Relaxed point defects in Ga3Al5O12 (R3)

Each is one defect in a periodic cell, named by the atoms that it adds and removes. Nearby atoms may have rearranged, and its site needn't be the most stable one. Unless it was free, the lattice is the bulk crystal's, which may come from another functional.

One interstitial Li atom (Al20Ga12LiO48, charge -1), loosely relaxed in r2SCAN:
81
Lattice="-9.6892 0 0 -4.8446 -8.3911 0 -4.8446 -2.797 8.767" pbc="T T T"
Al -12.109 -6.95 0.022
Al -7.213 -6.986 0.249
Al -4.836 -2.826 0.247
Al -9.669 -2.802 0.256
O -7.593 -8.496 1.127
O -12.76 -8.409 1.123
O -10.678 -6.561 1.087
O -13.041 -5.667 1.128
O -8.201 -5.676 1.149
O -5.502 -4.321 1.146
O -3.217 -2.633 1.143
O -5.938 -1.725 1.145
O -5.578 -6.822 1.152
O -10.334 -4.221 1.182
O -8.114 -2.647 1.177
O -10.563 -1.535 1.172
Ga -9.629 -8.406 1.452
Ga -14.54 -8.427 1.874
Ga -12.086 -4.171 1.878
Ga -7.261 -4.179 1.898
Li -12.061 -7.031 2.226
Al -9.669 -5.612 2.47
Al -4.838 -5.587 2.466
Al -7.216 -1.406 2.487
Al -2.421 -1.382 2.469
O -3.909 -4.227 3.349
O -11.318 -8.375 3.44
O -6.301 -8.404 3.372
O -13.725 -7.046 3.369
O -8.931 -6.974 3.434
O -11.351 -5.534 3.388
O -6.471 -5.486 3.355
O -8.759 -4.213 3.363
O -11.362 -2.886 3.362
O -6.521 -2.894 3.382
O -8.889 -1.28 3.357
O -3.993 -1.343 3.419
Al -7.258 -6.978 4.135
Al -9.666 -2.795 4.136
Al -4.818 -2.793 4.139
Al -9.676 -8.379 4.445
Al -12.105 -6.999 4.378
Al -14.513 -8.383 4.596
Al -12.091 -4.2 4.597
Al -7.247 -4.189 4.606
O -15.167 -9.9 5.473
O -10.334 -9.882 5.461
O -8.044 -8.185 5.455
O -10.645 -7.092 5.542
O -15.47 -7.041 5.475
O -12.758 -5.685 5.547
O -7.894 -5.668 5.523
O -10.456 -4.022 5.486
O -5.604 -4.023 5.489
O -13.059 -2.895 5.497
O -8.223 -2.865 5.495
O -12.925 -8.205 5.577
Ga -16.949 -9.767 6.121
Ga -12.073 -9.8 6.246
Ga -9.672 -5.602 6.244
Ga -14.525 -5.583 6.276
Al -7.259 -6.969 6.788
Al -9.669 -2.797 6.831
Al -4.813 -2.794 6.789
Al -12.1 -7.004 6.908
O -8.736 -9.836 7.649
O -16.267 -8.457 7.597
O -13.564 -9.861 7.717
O -11.423 -8.483 7.737
O -13.722 -6.825 7.739
O -8.861 -6.835 7.712
O -11.141 -5.69 7.694
O -6.298 -5.669 7.708
O -13.84 -4.268 7.714
O -9 -4.284 7.716
O -11.313 -2.643 7.666
O -6.416 -2.623 7.656
Ga -14.541 -8.381 8.49
Ga -9.671 -8.385 8.476
Ga -12.089 -4.219 8.502
Ga -7.221 -4.178 8.481

One interstitial Li atom (Al55Ga33LiO132, charge +1), relaxed in r2SCAN:
221
Lattice="9.6892 -8.3911 0 -9.6892 -2.797 8.767 -2.4223 -9.7896 -8.767" pbc="T T T"
O 1.75 -14.015 -7.651
O 6.465 -16.617 -7.631
O 3.887 -15.444 -7.628
O -0.783 -12.425 -7.627
O -0.655 -9.884 -7.63
Ga -0.018 -14.006 -6.889
Ga 4.874 -13.992 -6.888
Ga -2.42 -9.785 -6.88
Li 2.421 -12.588 -6.558
Al 2.426 -15.397 -6.305
Al 7.27 -15.387 -6.313
Al -0.015 -11.182 -6.305
O 3.161 -16.857 -5.423
O 0.777 -15.265 -5.431
O 5.601 -15.271 -5.431
O -1.489 -13.994 -5.432
O 3.287 -13.962 -5.413
O 5.566 -12.674 -5.43
O 0.799 -12.646 -5.414
O 3.181 -11.151 -5.412
O -1.647 -11.084 -5.422
O -3.927 -9.808 -5.427
O 0.923 -9.822 -5.428
O -1.686 -8.476 -5.429
Al -0.001 -16.779 -4.632
Al 4.846 -16.782 -4.628
Al -2.419 -12.583 -4.629
Al 7.264 -12.592 -4.629
Al 0 -8.393 -4.629
Al 2.422 -12.587 -4.4
Al 2.42 -18.176 -4.175
Al 0.002 -13.986 -4.17
Al 4.846 -13.984 -4.168
Al -2.424 -9.785 -4.172
Al 2.419 -9.792 -4.169
O -0.785 -18.001 -3.287
O 1.453 -16.844 -3.288
O -0.659 -15.487 -3.286
O 4.169 -15.481 -3.286
O -3.201 -13.808 -3.289
O 6.475 -13.807 -3.284
O -0.958 -12.652 -3.286
O -5.81 -12.649 -3.298
O -7.932 -11.291 -3.289
O -3.082 -11.292 -3.284
O 6.596 -11.297 -3.286
O -5.635 -9.604 -3.284
O -0.786 -9.615 -3.286
O 4.054 -9.627 -3.285
O -3.395 -8.454 -3.288
O 1.448 -8.468 -3.285
O -0.667 -7.102 -3.285
O -0.975 -4.272 -3.286
O 1.619 -13.805 -3.225
O 3.879 -12.673 -3.225
O 1.766 -11.282 -3.225
Ga -0.001 -19.579 -2.53
Ga -2.417 -15.385 -2.527
Ga 2.423 -15.393 -2.495
Ga -4.844 -11.181 -2.529
Ga -0.011 -11.182 -2.495
Ga 4.853 -11.183 -2.496
Ga -2.423 -6.989 -2.518
Ga 2.417 -6.997 -2.526
Al 0.002 -16.784 -1.954
Al -7.264 -12.578 -1.975
Al -2.422 -12.585 -1.955
Al -4.842 -8.389 -1.952
Al -0.005 -8.389 -1.952
Al 4.844 -8.391 -1.956
Al -2.423 -4.194 -1.953
Al 2.421 -12.586 -1.847
O -1.469 -19.663 -1.07
O 0.675 -18.269 -1.073
O -1.62 -16.622 -1.073
O -3.903 -15.465 -1.07
O 0.947 -15.466 -1.056
O -6.573 -14.073 -1.126
O -1.755 -14.069 -1.068
O -8.877 -12.432 -1.069
O -4.041 -12.423 -1.07
O 5.652 -12.423 -1.056
O -6.317 -11.27 -1.068
O -1.478 -11.265 -1.061
O -4.175 -9.874 -1.069
O 0.664 -9.869 -1.057
O 5.515 -9.87 -1.063
O -6.46 -8.229 -1.063
O -1.624 -8.231 -1.067
O 3.226 -8.228 -1.068
O -3.897 -7.066 -1.066
O 0.948 -7.066 -1.072
O 5.796 -7.071 -1.071
O -1.757 -5.677 -1.069
O 3.093 -5.669 -1.07
O 0.806 -4.033 -1.068
O -1.473 -2.871 -1.069
O 3.095 -14.077 -1.034
O 0.791 -12.426 -1.034
O 3.375 -11.254 -1.034
Ga -2.418 -18.185 -0.31
Ga -9.699 -13.981 -0.311
Ga -4.836 -13.98 -0.311
Ga -0.007 -13.996 -0.286
Ga -7.263 -9.79 -0.304
Ga -2.428 -9.787 -0.294
Ga 2.415 -9.778 -0.287
Ga 7.27 -9.787 -0.301
Ga -4.835 -5.593 -0.284
Ga -0.007 -5.592 -0.309
Ga 4.846 -5.604 -0.31
Al -7.267 -15.383 0.015
Al -2.421 -15.385 0.23
Al -9.691 -11.185 0.228
Al -4.844 -11.191 0.236
Al -2.421 -6.995 0.239
Al 2.42 -6.993 0.229
Al 7.267 -6.991 0.233
Al 0.002 -2.794 0.233
Al 2.421 -15.388 0.255
Al -0.005 -11.188 0.254
Al 4.848 -11.184 0.253
O -0.95 -18.257 1.136
O -3.083 -16.87 1.13
O -5.693 -15.253 1.117
O -0.807 -15.226 1.141
O -8.168 -14.088 1.117
O -3.388 -14.071 1.137
O 1.469 -14.062 1.149
O -5.524 -12.69 1.14
O -0.677 -12.677 1.145
O 4.175 -12.67 1.148
O -8.074 -11.023 1.132
O -3.227 -11.035 1.141
O 1.619 -11.024 1.146
O -5.797 -9.874 1.14
O -0.954 -9.867 1.142
O 3.896 -9.856 1.142
O -7.939 -8.483 1.141
O -3.097 -8.478 1.14
O 1.75 -8.471 1.141
O 6.596 -8.47 1.137
O -5.645 -6.835 1.147
O -0.799 -6.832 1.136
O 4.044 -6.813 1.136
O -3.367 -5.669 1.141
O 1.469 -5.676 1.129
O -0.663 -4.277 1.137
O -3.218 -2.631 1.141
O -0.943 -1.468 1.137
Ga -0.001 -16.784 1.893
Ga -7.275 -12.562 1.88
Ga -2.424 -12.592 1.894
Ga 2.421 -12.586 1.897
Ga -4.848 -8.396 1.891
Ga -0.003 -8.392 1.893
Ga 4.845 -8.387 1.89
Ga -2.416 -4.194 1.887
Al -4.834 -13.977 2.462
Al -0.005 -13.987 2.461
Al -7.269 -9.791 2.456
Al -2.423 -9.791 2.456
Al 2.422 -9.785 2.458
Al -4.843 -5.595 2.455
Al 0 -5.593 2.451
Al -2.419 -1.394 2.454
O -1.514 -16.809 3.342
O -1.658 -13.889 3.341
O -3.936 -12.612 3.347
O 0.909 -12.608 3.343
O -6.534 -11.292 3.338
O -1.693 -11.273 3.344
O 3.156 -11.265 3.338
O -8.917 -9.693 3.342
O -4.074 -9.694 3.339
O 0.774 -9.685 3.342
O 5.619 -9.677 3.338
O -6.356 -8.422 3.341
O -1.506 -8.412 3.339
O 3.339 -8.402 3.338
O -8.96 -7.08 3.34
O -4.109 -7.076 3.341
O 0.737 -7.068 3.34
O -6.494 -5.494 3.341
O -1.642 -5.487 3.336
O -3.926 -4.216 3.338
O -1.679 -2.874 3.338
Al -4.846 -11.192 4.139
Al -0.004 -11.187 4.133
Al -7.273 -6.998 4.123
Al -2.418 -6.994 4.122
Al -4.842 -2.79 4.121
Al -2.421 -12.591 4.595
Al -9.694 -8.396 4.591
Al -4.841 -8.403 4.583
Al 0.004 -8.392 4.589
Al -7.276 -4.195 4.582
Al -2.412 -4.186 4.581
O -0.788 -12.412 5.481
O -3.397 -11.267 5.483
O 1.451 -11.261 5.479
O -5.514 -9.902 5.479
O -0.661 -9.894 5.48
O -8.058 -8.219 5.478
O -3.205 -8.222 5.471
O -5.821 -7.076 5.46
O -0.966 -7.063 5.477
O -7.938 -5.703 5.469
O -3.072 -5.699 5.46
O -5.635 -4.009 5.459
Ga -4.843 -5.595 6.13
Ga -2.42 -9.796 6.236
Ga -9.693 -5.598 6.237
Al -0.001 -11.189 6.807
Al -7.276 -6.995 6.792
Al -2.414 -6.999 6.791
O -4.053 -6.849 7.642
O -6.326 -5.651 7.642
O -1.619 -11.026 7.697
O -1.753 -8.474 7.698
O -9.021 -4.282 7.695
